Relaxed structures from a DFT study of interstitial O near the interface of amorphous HfO2 on amorphous InGaZn4O7

They can include metastable forms and reference structures, such as a clean host or a free molecule. Learned potentials proposed many of the starting structures, and made any amorphous part.

A periodic cell (Ga11Hf40In11O158Zn44), relaxed in r2SCAN:
264
Lattice="11 0 0 0 11 0 0 0 26.5684" pbc="T T T"
O 4.385 8.619 0.174
O 10.957 7.113 0.563
O 2.966 6.47 0.654
In 1.442 2.515 0.861
O 6.775 8.955 0.926
O 9.711 9.484 0.877
Zn 7.344 7.095 1.128
Zn 0.144 10.779 1.059
O 6.176 5.54 1.32
Zn 5.908 1.786 1.441
O 1.866 9.962 1.437
O 1.279 4.48 1.484
Zn 2.857 8.355 1.478
O 5.171 10.974 1.528
In 7.988 10.496 1.606
O 10.84 1.563 2.033
Zn 4.427 6.006 1.976
Zn 3.319 0.056 2.143
Zn 10.164 7.915 2.191
O 7.792 1.431 2.322
O 2.615 1.85 2.474
Zn 5.532 9.122 2.519
O 5.381 3.241 2.565
O 8.886 4.119 2.69
Zn 6.91 4.359 2.712
Ga 9.286 2.356 2.792
O 8.421 7.253 2.792
O 4.23 7.786 2.89
Zn 1.466 5.175 3.229
O 3.449 5.402 3.603
O 7.036 9.948 3.587
Zn 0.978 1.833 3.717
In 3.729 3.203 3.74
O 0.106 6.506 3.658
O 10.255 9.175 3.91
O 3.978 10.583 3.997
In 9.03 5.711 4.131
Zn 5.775 0.223 4.396
O 1.71 3.515 4.438
O 9.951 1.876 4.526
Zn 8.207 8.709 4.488
O 7.074 4.885 4.632
Ga 3.598 7.021 4.624
O 2.182 8.358 4.553
Zn 10.143 10.939 4.726
Ga 0.401 7.956 4.77
O 5.032 2.062 5.031
O 1.262 0.295 5.082
Ga 2.733 10.03 5.16
Zn 6.37 3.361 5.498
O 8.268 7.201 5.679
O 5.035 7.372 5.723
Zn 1.036 4.694 5.902
O 10.037 4.962 5.867
Zn 9.554 3.067 6.118
Zn 6.517 6.147 6.107
O 8.878 10.378 6.091
O 2.376 6.097 6.204
O 5.987 10.836 6.393
Ga 1.185 1.361 6.627
O 0.096 7.947 6.579
O 7.762 2.417 6.734
Zn 4.678 1.319 6.773
Zn 5.313 8.959 6.812
Ga 7.675 0.497 6.923
O 0.465 3.007 6.917
O 5.337 4.488 6.892
O 3.275 9.49 6.877
In 9.458 6.585 7.329
O 2.853 1.129 7.376
Zn 3.711 5.339 7.447
Zn 10.2 9.581 7.368
Zn 1.999 7.693 7.538
O 0.076 0.332 7.687
O 7.611 5.54 7.972
O 6.278 8.347 8.401
O 5.215 2.026 8.524
In 6.557 3.677 8.455
Ga 2.674 10.478 8.46
O 7.693 0.276 8.734
Zn 0.641 3.905 8.7
O 10.693 5.59 8.716
O 3.48 6.9 8.744
O 9.386 8.409 8.741
O 1.445 9.133 8.83
O 2.594 4.166 8.898
Zn 3.326 2.391 9.229
Ga 0.24 0.965 9.421
Zn 5.759 0.52 9.588
In 6.733 6.504 9.603
O 4.191 10.256 9.605
Zn 4.565 8.315 9.652
O 2.049 0.83 9.807
O 10.643 2.631 9.783
In 7.709 9.36 9.817
O 5.341 4.944 10.076
In 10.932 8.981 10.297
Zn 8.264 1.389 10.408
O 7.347 3.154 10.434
In 3.266 5.567 10.415
O 10.094 10.934 10.364
Ga 10.299 5.943 10.452
O 8.453 6.142 10.856
O 6.225 8.061 10.916
O 0.548 7.144 11.04
O 6.924 0.025 11.078
O 4.055 2.174 11.089
Zn 5.55 3.429 11.437
In 3.332 0.02 11.508
O 3.74 7.336 11.549
O 8.999 8.907 11.504
Zn 8.419 4.315 11.639
Zn 10.717 2.661 11.739
O 10.448 4.593 11.721
O 1.555 9.881 11.904
Zn 2.043 8.033 12.121
O 2.395 4.735 12.16
Zn 9.47 10.68 12.238
O 9.054 1.634 12.293
Zn 2.675 2.725 12.376
Zn 8.319 7.407 12.506
Ga 5.172 8 12.571
O 4.769 9.815 12.582
O 0.967 1.884 12.93
Zn 6.43 10.813 12.917
Zn 0.58 5.484 13.087
O 5.136 4.031 13.3
O 6.573 7.049 13.395
O 3.546 0.881 13.457
O 8.158 4.148 13.557
O 1.449 7.163 13.722
Zn 1.124 10.883 13.663
O 6.529 1.616 13.788
Ga 8.246 2.318 13.861
Zn 3.44 4.965 13.852
O 9.572 6.692 13.878
O 10.244 9.996 13.863
Zn 6.481 5.155 14.032
Zn 10.791 8.149 14.285
O 7.197 9.616 14.268
O 2.889 3.125 14.404
O 4.47 8.088 14.548
Zn 4.05 10.174 14.536
O 10.89 4.289 14.619
Hf 4.736 2.089 14.668
O 2.176 9.667 14.892
Hf 1.045 2.67 14.966
O 9.347 1.547 15.145
Hf 8.802 10.351 15.342
Hf 9.27 5.306 15.356
Hf 2.579 7.644 15.439
O 0.978 0.81 15.54
O 2.744 5.639 15.527
Hf 6.594 7.939 15.46
O 7.311 5.982 15.654
O 4.774 0.477 15.93
O 0.631 7.924 16.133
O 8.511 8.382 16.097
O 4.907 3.294 16.241
O 8.176 3.727 16.181
O 5.041 5.535 16.405
O 7.573 0.441 16.547
O 10.265 10.017 16.628
O 1.707 3.217 16.808
O 5.236 6.897 16.812
Hf 1.318 10.266 16.832
O 5.882 9.082 17.036
Hf 8.775 2.045 17.174
Hf 3.334 4.46 17.182
O 9.818 6.032 17.168
O 2.856 8.759 17.206
Hf 6.597 4.499 17.394
Hf 10.115 8.04 17.461
Hf 5.855 0.027 17.645
O 10.215 3.488 18.04
O 1.926 0.681 18.068
O 10.136 1.013 18.312
O 7.236 2.695 18.288
O 3.045 6.172 18.316
Hf 4.323 7.968 18.332
Hf 0.878 2.266 18.529
O 4.909 4.217 18.599
O 7.622 5.618 18.676
O 0.312 9.399 18.66
O 8.755 8.616 18.917
O 4.654 9.896 18.961
O 7.455 0.151 19.05
O 5.092 1.461 19.25
O 2.326 3.773 19.185
Hf 9.511 5.051 19.174
O 0.378 6.889 19.364
Hf 9.359 10.562 19.57
O 5.687 7.432 19.834
Hf 4.198 3.207 20.149
Hf 1.888 5.669 20.055
Hf 7.19 1.905 20.305
O 8.629 3.568 20.347
Hf 7.672 7.742 20.359
Hf 1.07 8.743 20.368
O 0.62 1.982 20.545
O 2.875 7.606 20.456
O 2.389 10.294 20.569
Hf 4.345 10.964 20.584
O 10.928 4.659 20.715
O 8.967 1.071 20.852
O 8.964 6.374 20.887
O 5.922 3.36 21.137
O 10.879 10.317 21.066
O 3.319 1.636 21.232
O 3.593 5.003 21.185
O 8.371 9.489 21.304
O 6.154 0.498 21.472
Hf 9.977 2.704 21.585
Hf 4.712 7.371 21.676
Hf 1.565 0.677 21.853
O 4.703 9.43 21.912
O 10.933 7.979 22.083
O 6.702 7.989 22.209
O 1.433 5.985 22.259
Hf 10.241 5.873 22.414
O 5.745 5.86 22.646
O 7.902 2.527 22.692
Hf 6.553 10.049 22.796
Hf 9.879 9.867 22.869
O 10.829 1.142 22.958
O 1.774 3.313 23.007
Hf 6.57 4.053 22.975
O 1.643 9.714 23.027
O 10.318 3.936 23.19
Hf 3.006 4.727 23.153
O 3.551 7.267 23.338
O 8.291 5.495 23.411
Hf 1.512 7.706 23.496
O 4.642 3.48 23.639
O 8.277 10.892 23.57
O 2.327 1.006 23.807
O 8.801 8.294 23.828
Hf 7.11 7.055 24.122
O 5.73 0.556 24.242
Hf 0.567 2.473 24.487
O 10.946 6.707 24.484
O 5.998 8.849 24.545
Hf 7.776 1.51 24.687
O 10.789 9.65 24.75
Hf 4.053 1.893 24.863
Zn 9.165 4.152 24.889
O 2.453 5.704 24.859
O 7.206 3.589 24.975
Hf 1.839 10.432 25.036
O 9.56 2.099 25.117
O 5.585 6.096 25.259
O 2.16 8.412 25.298
Hf 3.921 7.186 25.479
O 2.417 2.906 25.625
O 0.006 4.102 25.738
Hf 9.838 8.086 25.662
O 3.666 0.031 25.769
O 8.189 6.96 25.927
O 0.807 0.884 26.063
Hf 5.555 10.181 26.096
O 7.3 0.37 26.328
Zn 5.92 4.392 26.276
O 5.152 2.578 26.363
Hf 1.101 5.646 26.417

A periodic cell (Ga11Hf40In11O158Zn44), relaxed in r2SCAN:
264
Lattice="11 0 0 0 11 0 0 0 26.5684" pbc="T T T"
O 4.39 8.598 0.168
O 10.948 7.104 0.57
O 2.941 6.467 0.695
In 1.467 2.51 0.834
O 6.776 8.946 0.926
O 9.716 9.482 0.882
Zn 0.153 10.771 1.048
Zn 7.339 7.087 1.117
O 6.177 5.526 1.327
Zn 5.919 1.771 1.427
O 1.283 4.462 1.486
Zn 2.857 8.347 1.484
O 1.859 9.946 1.482
O 5.183 10.959 1.524
In 7.989 10.492 1.595
O 10.86 1.56 2.018
Zn 4.435 6.004 1.982
Zn 3.333 0.046 2.118
Zn 10.161 7.92 2.179
O 7.811 1.425 2.312
O 2.639 1.845 2.449
Zn 5.53 9.123 2.509
O 5.427 3.202 2.603
O 8.906 4.115 2.674
Zn 6.934 4.346 2.696
Ga 9.305 2.35 2.768
O 8.423 7.247 2.79
O 4.244 7.775 2.908
Zn 1.494 5.164 3.22
O 3.473 5.381 3.607
O 7.044 9.944 3.583
Zn 0.998 1.813 3.681
In 3.745 3.179 3.73
O 0.12 6.486 3.658
O 10.257 9.164 3.907
O 3.993 10.568 3.979
In 9.043 5.703 4.114
Zn 5.783 0.206 4.392
O 1.726 3.483 4.431
O 9.958 1.868 4.509
Zn 8.204 8.682 4.451
O 7.094 4.872 4.625
Ga 3.606 7.008 4.627
O 2.192 8.348 4.566
Zn 10.138 10.935 4.7
Ga 0.409 7.947 4.752
O 5.04 2.024 5.036
O 1.277 0.287 5.055
Ga 2.749 10.025 5.142
Zn 6.37 3.34 5.451
O 8.266 7.202 5.675
O 5.032 7.356 5.763
Zn 1.016 4.672 5.862
O 10.025 4.95 5.859
Zn 9.545 3.053 6.087
O 2.362 6.068 6.146
Zn 6.524 6.126 6.089
O 8.884 10.391 6.083
O 5.995 10.797 6.405
Ga 1.195 1.366 6.582
O 0.092 7.94 6.564
O 7.76 2.409 6.726
Zn 4.701 1.302 6.786
Zn 5.319 8.947 6.837
Ga 7.674 0.491 6.92
O 0.448 2.993 6.899
O 5.338 4.456 6.856
O 3.29 9.52 6.87
In 9.454 6.573 7.32
Zn 10.189 9.58 7.339
O 2.858 1.167 7.361
Zn 3.698 5.29 7.371
Zn 1.93 7.651 7.493
O 0.114 0.311 7.653
O 7.587 5.573 7.956
In 6.579 3.676 8.413
Ga 2.649 10.516 8.43
O 5.243 2.014 8.533
O 3.391 6.835 8.643
O 6.152 8.351 8.594
O 7.678 0.261 8.73
Zn 0.655 3.902 8.662
O 10.725 5.592 8.684
O 9.383 8.408 8.712
O 1.493 9.112 8.822
O 2.604 4.143 8.865
Zn 3.319 2.367 9.19
Ga 0.212 0.997 9.371
Zn 4.319 8.336 9.455
Zn 5.765 0.482 9.602
In 6.757 6.51 9.637
O 4.158 10.284 9.593
O 2.007 0.823 9.78
O 10.673 2.665 9.8
In 7.807 9.393 9.849
O 5.352 4.965 10.047
In 10.996 8.995 10.275
O 10.062 10.959 10.295
Zn 8.294 1.393 10.405
O 7.396 3.158 10.389
In 3.27 5.557 10.354
Ga 10.383 5.913 10.441
O 8.534 6.07 10.809
O 4.014 2.135 11.041
O 0.664 7.12 10.955
O 6.965 0.017 11.105
O 6.704 7.986 11.173
Zn 5.604 3.343 11.322
O 3.798 7.475 11.308
In 3.268 0.087 11.523
O 9.198 8.914 11.48
Zn 8.464 4.298 11.677
Zn 10.823 2.67 11.761
O 10.533 4.603 11.755
O 1.527 9.925 11.941
Zn 2.082 8.072 12.075
O 2.515 4.821 12.181
Zn 9.542 10.705 12.219
O 9.134 1.661 12.276
Ga 5.218 8.165 12.289
Zn 8.362 7.42 12.381
Zn 2.817 2.806 12.454
O 4.726 9.874 12.505
O 1.072 1.949 13.009
Zn 6.42 10.786 12.954
O 5.186 3.724 13.142
Zn 0.703 5.502 13.074
O 6.161 6.966 13.37
O 3.681 0.95 13.515
O 8.186 4.099 13.59
O 1.455 7.239 13.678
Zn 3.655 5.083 13.803
O 9.45 6.76 13.843
Zn 1.005 10.995 13.766
O 6.619 1.516 13.896
Ga 8.322 2.26 13.864
O 10.185 10.051 13.899
Zn 10.733 8.178 14.244
O 7.142 9.465 14.213
O 5.245 6.232 14.258
Zn 6.443 4.622 14.391
O 2.996 3.26 14.47
O 10.979 4.402 14.643
Hf 4.83 2.181 14.685
Zn 3.985 10.354 14.703
O 4.391 8.457 14.853
O 2.059 9.834 14.976
Hf 1.157 2.816 15.055
O 9.318 1.541 15.21
Hf 9.28 5.352 15.35
Hf 2.506 7.793 15.446
Hf 8.664 10.292 15.361
Hf 6.341 7.809 15.519
O 2.978 5.827 15.556
O 0.938 0.999 15.69
O 7.317 5.96 15.689
O 5.249 3.809 15.962
O 4.742 0.707 16.102
O 0.543 7.911 16.084
O 8.388 8.371 16.142
O 8.243 3.804 16.245
O 7.517 0.456 16.55
O 10.2 10.03 16.598
O 1.856 3.403 16.876
Hf 1.243 10.352 16.92
O 5.292 6.519 17.072
O 5.856 9.067 17.052
Hf 8.756 2.069 17.212
Hf 3.394 4.742 17.214
O 9.807 6.049 17.167
O 2.796 8.772 17.268
Hf 6.64 4.731 17.433
Hf 10.009 8.076 17.42
Hf 5.848 0.054 17.705
O 1.957 0.73 18.13
O 10.251 3.526 18.097
Hf 4.426 7.941 18.226
O 10.165 1.029 18.301
O 7.266 2.862 18.333
Hf 0.913 2.335 18.548
O 4.904 4.212 18.495
O 2.976 6.248 18.454
O 0.261 9.394 18.648
O 7.682 5.833 18.803
O 8.719 8.655 18.94
O 7.494 0.273 19.021
O 4.71 9.875 18.997
O 5.102 1.477 19.243
Hf 9.581 5.124 19.225
O 2.32 3.803 19.293
O 0.308 6.832 19.409
Hf 9.36 10.592 19.579
O 5.599 7.412 19.856
Hf 4.188 3.208 20.119
Hf 1.826 5.65 20.197
Hf 7.208 1.973 20.321
Hf 7.643 7.663 20.313
O 8.642 3.636 20.401
Hf 1.038 8.738 20.374
O 0.619 1.984 20.538
O 2.38 10.29 20.578
Hf 4.344 10.951 20.595
O 2.711 7.561 20.746
O 10.935 4.651 20.779
O 8.982 1.111 20.852
O 8.977 6.397 20.979
O 5.904 3.399 21.128
O 10.869 10.318 21.068
O 3.329 1.653 21.207
O 3.598 4.99 21.253
O 8.344 9.501 21.308
O 6.164 0.5 21.449
Hf 9.999 2.731 21.592
Hf 4.683 7.344 21.705
Hf 1.57 0.695 21.854
O 4.7 9.422 21.921
O 10.959 7.961 22.083
O 6.701 7.964 22.18
O 1.399 5.89 22.372
Hf 10.202 5.887 22.524
O 7.87 2.511 22.69
O 5.767 5.859 22.678
Hf 6.595 10.017 22.727
Hf 9.886 9.839 22.864
O 10.831 1.126 22.964
O 1.732 3.216 22.953
Hf 6.551 4.038 22.994
O 1.62 9.71 23.031
O 10.303 3.918 23.236
Hf 2.957 4.632 23.193
O 3.586 7.254 23.409
O 8.283 5.456 23.48
Hf 1.562 7.695 23.458
O 4.636 3.447 23.647
O 8.283 10.853 23.585
O 2.365 0.965 23.799
O 8.849 8.221 23.787
Hf 7.103 7.052 24.115
O 5.726 0.569 24.249
Hf 0.538 2.446 24.493
O 10.976 6.706 24.501
O 6.064 8.866 24.527
Hf 7.764 1.479 24.671
O 10.766 9.668 24.766
Hf 4.066 1.849 24.866
Zn 9.138 4.111 24.934
O 2.475 5.64 24.904
O 7.179 3.546 24.996
Hf 1.835 10.407 25.023
O 9.546 2.07 25.134
O 5.596 6.095 25.285
O 2.143 8.386 25.294
Hf 3.906 7.138 25.51
O 2.401 2.899 25.573
Hf 9.852 8.08 25.654
O 3.662 0 25.786
O 10.989 4.082 25.764
O 8.19 6.982 25.927
O 0.82 0.87 26.062
Hf 5.562 10.158 26.076
O 7.285 0.368 26.332
Zn 5.899 4.375 26.28
O 5.096 2.583 26.398
Hf 1.087 5.633 26.42

A periodic cell (Ga11Hf40In11O158Zn44), relaxed in r2SCAN:
264
Lattice="11 0 0 0 11 0 0 0 26.5684" pbc="T T T"
O 4.391 8.588 0.134
O 10.943 7.103 0.563
O 2.941 6.454 0.666
In 1.475 2.513 0.834
O 6.763 8.947 0.931
O 9.711 9.481 0.89
Zn 7.336 7.092 1.117
Zn 0.138 10.781 1.05
O 6.173 5.53 1.32
Zn 5.908 1.768 1.431
O 1.864 9.953 1.411
O 1.274 4.466 1.471
Zn 2.857 8.347 1.452
O 5.175 10.956 1.52
In 7.98 10.489 1.599
O 10.858 1.564 2.018
Zn 4.428 6.007 1.97
Zn 3.323 0.042 2.118
Zn 10.162 7.917 2.184
O 7.804 1.426 2.308
O 2.633 1.841 2.45
Zn 5.52 9.127 2.523
O 5.417 3.208 2.594
O 8.9 4.115 2.668
Zn 6.926 4.348 2.696
Ga 9.299 2.351 2.768
O 8.419 7.249 2.785
O 4.218 7.783 2.88
Zn 1.48 5.169 3.209
O 3.462 5.385 3.585
O 0.117 6.504 3.647
O 7.035 9.947 3.588
Zn 0.988 1.818 3.692
In 3.738 3.188 3.727
O 10.252 9.172 3.915
O 3.986 10.574 3.982
In 9.04 5.704 4.111
Zn 5.777 0.22 4.397
O 1.716 3.496 4.416
O 9.949 1.87 4.51
Zn 8.203 8.69 4.457
O 7.091 4.872 4.621
Ga 3.586 7.009 4.614
O 2.185 8.367 4.565
Zn 10.132 10.939 4.721
Ga 0.405 7.955 4.76
O 5.027 2.04 5.036
O 1.272 0.298 5.075
Ga 2.745 10.038 5.157
Zn 6.37 3.344 5.463
O 8.27 7.202 5.668
O 5.036 7.368 5.709
O 10.031 4.954 5.848
Zn 1.024 4.676 5.865
Zn 9.547 3.058 6.095
O 2.365 6.08 6.12
Zn 6.516 6.136 6.076
O 8.887 10.389 6.107
O 5.997 10.825 6.403
Ga 1.19 1.363 6.616
O 0.101 7.946 6.575
O 7.76 2.415 6.733
Zn 4.689 1.313 6.787
Zn 5.319 8.955 6.794
Ga 7.678 0.497 6.936
O 0.454 3.002 6.899
O 5.332 4.465 6.854
O 3.291 9.524 6.883
In 9.458 6.577 7.311
O 2.855 1.159 7.386
Zn 3.695 5.314 7.361
Zn 10.203 9.584 7.37
Zn 1.963 7.701 7.494
O 0.093 0.33 7.684
O 7.594 5.557 7.936
In 6.561 3.684 8.424
O 5.234 2.025 8.533
O 6.194 8.364 8.475
Ga 2.679 10.515 8.475
O 3.421 6.868 8.603
Zn 0.625 3.89 8.682
O 10.681 5.572 8.688
O 9.387 8.408 8.738
O 7.695 0.278 8.755
O 1.471 9.15 8.829
O 2.578 4.157 8.873
Zn 3.325 2.393 9.219
Ga 0.245 0.965 9.416
Zn 4.439 8.329 9.489
Zn 5.783 0.519 9.611
In 6.754 6.519 9.584
O 4.196 10.29 9.635
O 2.048 0.841 9.825
O 10.638 2.626 9.793
In 7.776 9.386 9.85
O 5.338 4.983 10.028
In 3.239 5.604 10.329
In 10.98 8.98 10.305
Zn 8.28 1.408 10.432
O 7.364 3.17 10.414
Ga 10.339 5.95 10.433
O 10.105 10.927 10.359
O 8.495 6.108 10.828
O 0.662 7.118 10.931
O 6.516 8.026 11.017
O 6.951 0.028 11.127
O 4.06 2.2 11.071
O 3.799 7.491 11.243
Zn 5.567 3.454 11.37
O 9.117 8.891 11.523
In 3.371 0.064 11.563
Zn 8.483 4.296 11.624
O 10.52 4.588 11.699
Zn 10.789 2.645 11.75
O 1.617 9.908 11.963
Zn 2.117 8.033 12.11
O 2.503 4.842 12.171
Zn 9.484 10.685 12.247
O 9.109 1.649 12.305
Zn 2.764 2.821 12.407
Zn 8.225 7.428 12.447
Ga 5.228 8.03 12.389
O 4.789 9.811 12.691
O 1.063 1.927 12.963
Zn 0.656 5.458 13.035
Zn 6.46 10.826 12.994
O 5.197 4.063 13.22
O 3.734 1.017 13.481
O 8.23 4.142 13.549
O 6.492 7.11 13.479
O 1.31 7.191 13.648
Zn 1.092 10.906 13.712
O 6.583 1.653 13.838
O 3.95 7.515 13.846
Ga 8.31 2.319 13.888
Zn 3.582 5.134 13.859
O 9.424 6.704 13.877
O 10.248 10.042 13.893
Zn 6.556 5.165 13.95
Zn 10.649 8.145 14.209
O 7.265 9.612 14.314
O 2.966 3.261 14.414
O 10.975 4.334 14.624
Zn 4.053 10.38 14.629
Hf 4.839 2.294 14.701
O 2.218 9.741 14.923
Hf 1.147 2.732 15.001
O 4.533 8.249 15.001
O 9.37 1.565 15.199
Hf 9.312 5.295 15.342
Hf 2.416 7.694 15.398
Hf 8.822 10.381 15.408
Hf 6.666 7.872 15.541
O 1.034 0.879 15.589
O 2.973 5.763 15.622
O 7.299 5.906 15.628
O 4.781 0.738 16.036
O 5.069 3.806 16.086
O 0.534 7.823 16.051
O 8.212 3.779 16.221
O 8.525 8.38 16.177
O 7.574 0.489 16.567
O 10.328 9.99 16.632
O 1.816 3.309 16.839
O 5.851 9.13 16.947
Hf 1.359 10.316 16.907
O 5.439 6.563 17.054
Hf 8.752 2.111 17.243
O 9.792 6.019 17.168
O 2.818 8.728 17.214
Hf 3.357 4.63 17.254
Hf 6.599 4.74 17.388
Hf 10.148 8.018 17.515
Hf 5.863 0.088 17.672
O 1.978 0.727 18.111
O 10.245 3.518 18.091
Hf 4.468 7.927 18.148
O 10.164 1.022 18.301
O 7.255 2.867 18.344
O 3.013 6.246 18.45
Hf 0.898 2.312 18.543
O 4.914 4.269 18.56
O 0.379 9.372 18.652
O 7.67 5.829 18.787
O 8.76 8.656 18.934
O 4.719 9.885 18.939
O 7.481 0.267 19.033
O 5.096 1.489 19.219
O 2.326 3.811 19.226
Hf 9.558 5.121 19.215
O 0.27 6.825 19.317
Hf 9.346 10.601 19.588
O 5.597 7.443 19.831
Hf 4.195 3.219 20.129
Hf 1.821 5.665 20.158
Hf 7.204 1.981 20.332
Hf 7.643 7.665 20.291
O 8.643 3.634 20.403
Hf 1.066 8.777 20.412
O 0.627 1.989 20.534
O 2.392 10.309 20.593
Hf 4.354 10.953 20.558
O 10.939 4.662 20.756
O 2.686 7.548 20.769
O 8.98 1.121 20.854
O 8.97 6.397 20.966
O 5.9 3.398 21.139
O 10.864 10.333 21.065
O 3.342 1.651 21.203
O 3.555 4.962 21.248
O 8.338 9.508 21.297
O 6.155 0.508 21.44
Hf 10.008 2.74 21.589
Hf 4.686 7.346 21.685
Hf 1.583 0.722 21.874
O 4.711 9.423 21.886
O 10.957 7.952 22.07
O 6.706 7.962 22.163
O 1.385 5.873 22.365
Hf 10.191 5.895 22.52
O 5.761 5.86 22.644
O 7.854 2.516 22.689
Hf 6.599 10.015 22.706
O 1.695 3.159 22.918
Hf 9.897 9.844 22.87
O 10.823 1.125 22.964
Hf 6.537 4.044 23.005
O 1.587 9.704 23.028
O 10.29 3.926 23.228
Hf 2.907 4.59 23.177
O 3.598 7.286 23.398
Hf 1.568 7.678 23.448
O 8.272 5.458 23.478
O 4.613 3.448 23.64
O 8.283 10.855 23.572
O 2.374 0.945 23.809
O 8.857 8.219 23.773
Hf 7.104 7.061 24.104
O 5.723 0.581 24.244
Hf 0.513 2.437 24.505
O 10.969 6.71 24.492
O 6.078 8.879 24.508
Hf 7.752 1.474 24.664
O 10.751 9.687 24.782
Hf 4.066 1.844 24.866
Zn 9.126 4.115 24.928
O 2.457 5.649 24.864
O 7.171 3.543 24.999
Hf 1.831 10.396 25.039
O 9.535 2.071 25.136
O 5.6 6.085 25.259
O 2.13 8.374 25.287
Hf 3.908 7.125 25.487
O 2.388 2.913 25.551
O 10.976 4.089 25.75
Hf 9.85 8.084 25.655
O 3.663 10.999 25.787
O 8.18 7 25.921
O 0.817 0.88 26.061
Hf 5.561 10.154 26.073
O 7.285 0.361 26.326
Zn 5.896 4.373 26.284
O 5.084 2.584 26.4
Hf 1.082 5.636 26.404
